Relaxed structures: P63/mmc BN(0001) on Pnma Ca2Sn(101)

12 cells of BN(0001) on 1 of Ca2Sn(101), with [11-20] along [010]; the film is strained by +0.7% and −4.8% in the plane and −1.0% along its normal. The learned potential PET-MAD placed the film on the substrate, for up to three pairs of terminations. DFT then relaxed up to 6 Å on each side of the interface, with the rest of the substrate held and the rest of the film rigid, and the same atoms of each slab alone.

The interface (72 B, 32 Ca, 72 N and 16 Sn atoms), relaxed in r2SCAN+rVV10:
192
Lattice="5.0405 0 0 0 12.3843 0 0 0 56" pbc="T T F"
Ca 3.784 9.525 6.882
Sn 1.257 11.83 6.976
Ca 1.254 2.568 7.422
Ca 3.774 5.655 7.459
Sn 1.252 7.322 8.015
Ca 3.779 0.244 8.49
Ca 1.262 10.075 9.543
Sn 3.776 3.197 9.646
Ca 1.256 5.025 10.264
Ca 3.782 7.688 10.691
Ca 1.261 1.169 10.966
Sn 3.782 10.94 11.23
Sn 1.26 6.888 12.814
Ca 3.78 4.223 12.935
Ca 1.26 10.187 13.21
Ca 3.78 0.509 13.61
Sn 1.26 2.299 14.144
Ca 3.78 7.743 14.474
Ca 1.26 5.116 15.521
Sn 3.78 10.56 15.851
Ca 1.26 12.349 16.385
Ca 3.78 2.672 16.785
Ca 1.26 8.635 17.06
Sn 3.78 5.971 17.181
Sn 1.26 1.839 18.899
Ca 3.78 11.559 19.021
Ca 1.26 5.138 19.296
Ca 3.78 7.845 19.695
Sn 1.26 9.634 20.23
Ca 3.78 2.694 20.559
Ca 1.26 0.067 21.607
Sn 3.78 5.511 21.937
Ca 1.26 7.301 22.471
Ca 3.78 10.007 22.87
Ca 1.26 3.587 23.146
Sn 3.78 0.922 23.267
Sn 1.261 9.208 24.879
Ca 3.781 6.586 25.128
Ca 1.261 0.064 25.371
Ca 3.781 2.713 25.858
Sn 1.261 4.518 26.514
Ca 3.781 10.053 26.537
Ca 1.261 7.493 27.606
Sn 3.782 0.388 28.047
Ca 3.781 5.157 28.636
Ca 1.262 2.021 28.657
Sn 3.781 8.302 29.11
Ca 1.262 10.613 29.164
N 0.016 2.456 31.364
N 2.526 2.454 31.365
B 1.271 3.171 31.45
B 3.79 3.163 31.371
N 3.788 4.596 31.513
N 1.268 4.583 31.612
B 0.002 1.044 31.67
B 2.54 1.042 31.67
N 1.27 0.364 31.844
N 3.792 0.392 31.949
B 0.009 5.253 31.858
B 2.527 5.253 31.858
B 1.272 11.409 32.373
B 3.792 11.411 32.374
N 0.01 6.535 32.46
N 2.532 6.535 32.461
B 1.271 7.22 32.638
B 3.791 7.23 32.621
N 0.013 10.742 32.59
N 2.53 10.742 32.591
B 0.007 9.325 32.832
B 2.533 9.324 32.832
N 1.27 8.627 32.903
N 3.79 8.626 32.935
B 0.035 2.943 34.938
B 2.555 2.945 34.939
N 0.035 1.517 34.967
N 2.554 1.519 34.968
N 1.294 3.644 34.994
N 3.816 3.646 34.987
B 1.295 0.842 35.165
B 3.814 0.842 35.161
B 1.294 4.99 35.471
B 3.813 4.991 35.47
N 1.297 11.874 35.608
N 3.818 11.875 35.607
N 0.034 5.635 35.736
N 2.554 5.637 35.737
B 0.037 11.201 35.806
B 2.558 11.202 35.806
B 0.034 7.013 36.1
B 2.555 7.015 36.1
N 0.034 9.819 36.148
N 2.554 9.82 36.148
N 1.294 7.698 36.235
N 3.816 7.699 36.238
B 1.295 9.121 36.212
B 3.814 9.122 36.212
N 1.301 0.991 39.231
N 3.821 0.991 39.231
B 0.041 1.658 39.232
B 2.561 1.658 39.232
N 0.041 3.055 39.231
N 2.561 3.055 39.231
B 1.301 3.722 39.232
B 3.821 3.722 39.232
N 1.301 5.119 39.231
N 3.821 5.119 39.231
B 0.041 5.786 39.232
B 2.561 5.786 39.232
N 0.041 7.183 39.231
N 2.561 7.183 39.231
B 1.301 7.851 39.232
B 3.821 7.851 39.232
N 1.301 9.247 39.231
N 3.821 9.247 39.231
B 0.041 9.915 39.232
B 2.561 9.915 39.232
N 0.041 11.311 39.231
N 2.561 11.311 39.231
B 1.301 11.979 39.232
B 3.821 11.979 39.232
B 1.3 0.986 42.434
B 3.82 0.986 42.434
N 0.04 1.654 42.433
N 2.56 1.654 42.433
B 0.04 3.05 42.434
B 2.56 3.05 42.434
N 1.3 3.718 42.433
N 3.82 3.718 42.433
B 1.3 5.114 42.434
B 3.82 5.114 42.434
N 0.04 5.782 42.433
N 2.56 5.782 42.433
B 0.04 7.178 42.434
B 2.56 7.178 42.434
N 1.3 7.846 42.433
N 3.82 7.846 42.433
B 1.3 9.242 42.434
B 3.82 9.242 42.434
N 0.04 9.91 42.433
N 2.56 9.91 42.433
B 0.04 11.306 42.434
B 2.56 11.306 42.434
N 1.3 11.974 42.433
N 3.82 11.974 42.433
N 1.291 1.033 45.721
N 3.811 1.033 45.721
B 0.031 1.7 45.72
B 2.551 1.7 45.72
N 0.031 3.097 45.721
N 2.551 3.097 45.721
B 1.291 3.764 45.72
B 3.811 3.764 45.72
N 1.291 5.161 45.721
N 3.811 5.161 45.721
B 0.031 5.828 45.72
B 2.551 5.828 45.72
N 0.031 7.225 45.721
N 2.551 7.225 45.721
B 1.291 7.893 45.72
B 3.811 7.893 45.72
N 1.291 9.289 45.721
N 3.811 9.289 45.721
B 0.031 9.957 45.72
B 2.551 9.957 45.72
N 0.031 11.353 45.721
N 2.551 11.353 45.721
B 1.291 12.021 45.72
B 3.811 12.021 45.72
B 1.32 0.96 49.024
B 3.84 0.96 49.024
N 0.059 1.628 49.021
N 2.58 1.628 49.021
B 0.059 3.024 49.024
B 2.58 3.024 49.024
N 1.32 3.692 49.021
N 3.84 3.692 49.021
B 1.32 5.088 49.024
B 3.84 5.088 49.024
N 0.059 5.756 49.021
N 2.58 5.756 49.021
B 0.059 7.152 49.024
B 2.58 7.152 49.024
N 1.32 7.82 49.021
N 3.84 7.82 49.021
B 1.32 9.216 49.024
B 3.84 9.216 49.024
N 0.059 9.884 49.021
N 2.58 9.884 49.021
B 0.059 11.28 49.024
B 2.58 11.28 49.024
N 1.32 11.948 49.021
N 3.84 11.948 49.021

The strained slab of P63/mmc BN(0001) alone (72 B and 72 N atoms), relaxed in r2SCAN+rVV10:
144
Lattice="5.0405 0 0 0 12.3843 0 0 0 30.72" pbc="T T F"
N 0.088 10.52 6.524
N 2.608 10.52 6.524
B 0.088 9.093 6.617
B 2.608 9.093 6.617
N 1.348 8.395 6.724
N 3.868 8.394 6.724
B 1.348 11.207 6.686
B 3.868 11.207 6.686
N 1.347 0.194 7.094
N 3.868 0.194 7.094
B 1.347 7.043 7.188
B 3.867 7.042 7.188
B 0.087 0.847 7.361
B 2.607 0.847 7.361
N 0.087 6.381 7.434
N 2.607 6.38 7.434
N 0.087 2.193 7.845
N 2.608 2.194 7.845
B 0.087 5.012 7.845
B 2.608 5.012 7.845
B 1.347 2.893 7.945
B 3.868 2.893 7.945
N 1.348 4.323 8.005
N 3.868 4.323 8.005
N 0.061 9.85 10.014
N 2.582 9.85 10.014
B 1.322 9.151 10.088
B 3.842 9.151 10.088
B 0.061 11.245 10.315
B 2.582 11.245 10.315
N 1.321 7.753 10.363
N 3.842 7.753 10.363
N 1.321 11.916 10.518
N 3.842 11.916 10.517
B 0.061 7.091 10.598
B 2.582 7.091 10.598
B 1.321 0.872 11.003
B 3.841 0.872 11.003
N 0.061 5.743 11.058
N 2.581 5.743 11.058
N 0.061 1.533 11.229
N 2.582 1.534 11.229
B 1.321 5.057 11.207
B 3.841 5.057 11.207
B 0.061 2.949 11.393
B 2.582 2.949 11.393
N 1.321 3.649 11.418
N 3.842 3.649 11.418
N 1.321 0.892 14.391
N 3.841 0.892 14.391
B 0.061 1.559 14.392
B 2.581 1.559 14.392
N 0.061 2.956 14.391
N 2.581 2.956 14.391
B 1.321 3.623 14.392
B 3.841 3.623 14.392
N 1.321 5.02 14.391
N 3.841 5.02 14.391
B 0.061 5.687 14.392
B 2.581 5.687 14.392
N 0.061 7.084 14.391
N 2.581 7.084 14.391
B 1.321 7.751 14.392
B 3.841 7.751 14.392
N 1.321 9.148 14.391
N 3.841 9.148 14.391
B 0.061 9.815 14.392
B 2.581 9.815 14.392
N 0.061 11.212 14.391
N 2.581 11.212 14.391
B 1.321 11.88 14.392
B 3.841 11.88 14.392
B 1.32 0.887 17.593
B 3.84 0.887 17.593
N 0.06 1.555 17.593
N 2.58 1.555 17.593
B 0.06 2.951 17.593
B 2.58 2.951 17.593
N 1.32 3.619 17.593
N 3.84 3.619 17.593
B 1.32 5.015 17.593
B 3.84 5.015 17.593
N 0.06 5.683 17.593
N 2.58 5.683 17.593
B 0.06 7.079 17.593
B 2.58 7.079 17.593
N 1.32 7.747 17.593
N 3.84 7.747 17.593
B 1.32 9.143 17.593
B 3.84 9.143 17.593
N 0.06 9.811 17.593
N 2.58 9.811 17.593
B 0.06 11.207 17.593
B 2.58 11.207 17.593
N 1.32 11.875 17.593
N 3.84 11.875 17.593
N 1.311 0.934 20.88
N 3.831 0.934 20.88
B 0.051 1.601 20.88
B 2.571 1.601 20.88
N 0.051 2.998 20.88
N 2.571 2.998 20.88
B 1.311 3.665 20.88
B 3.831 3.665 20.88
N 1.311 5.062 20.88
N 3.831 5.062 20.88
B 0.051 5.729 20.88
B 2.571 5.729 20.88
N 0.051 7.126 20.88
N 2.571 7.126 20.88
B 1.311 7.793 20.88
B 3.831 7.793 20.88
N 1.311 9.19 20.88
N 3.831 9.19 20.88
B 0.051 9.857 20.88
B 2.571 9.857 20.88
N 0.051 11.254 20.88
N 2.571 11.254 20.88
B 1.311 11.922 20.88
B 3.831 11.922 20.88
B 1.339 0.861 24.184
B 3.86 0.861 24.184
N 0.079 1.529 24.181
N 2.6 1.529 24.181
B 0.079 2.925 24.184
B 2.599 2.925 24.184
N 1.34 3.593 24.181
N 3.86 3.593 24.181
B 1.339 4.989 24.184
B 3.86 4.989 24.184
N 0.079 5.657 24.181
N 2.6 5.657 24.181
B 0.079 7.053 24.184
B 2.599 7.053 24.184
N 1.34 7.721 24.181
N 3.86 7.721 24.181
B 1.339 9.117 24.184
B 3.86 9.117 24.184
N 0.079 9.785 24.181
N 2.6 9.785 24.181
B 0.079 11.181 24.184
B 2.599 11.181 24.184
N 1.34 11.849 24.181
N 3.86 11.849 24.181
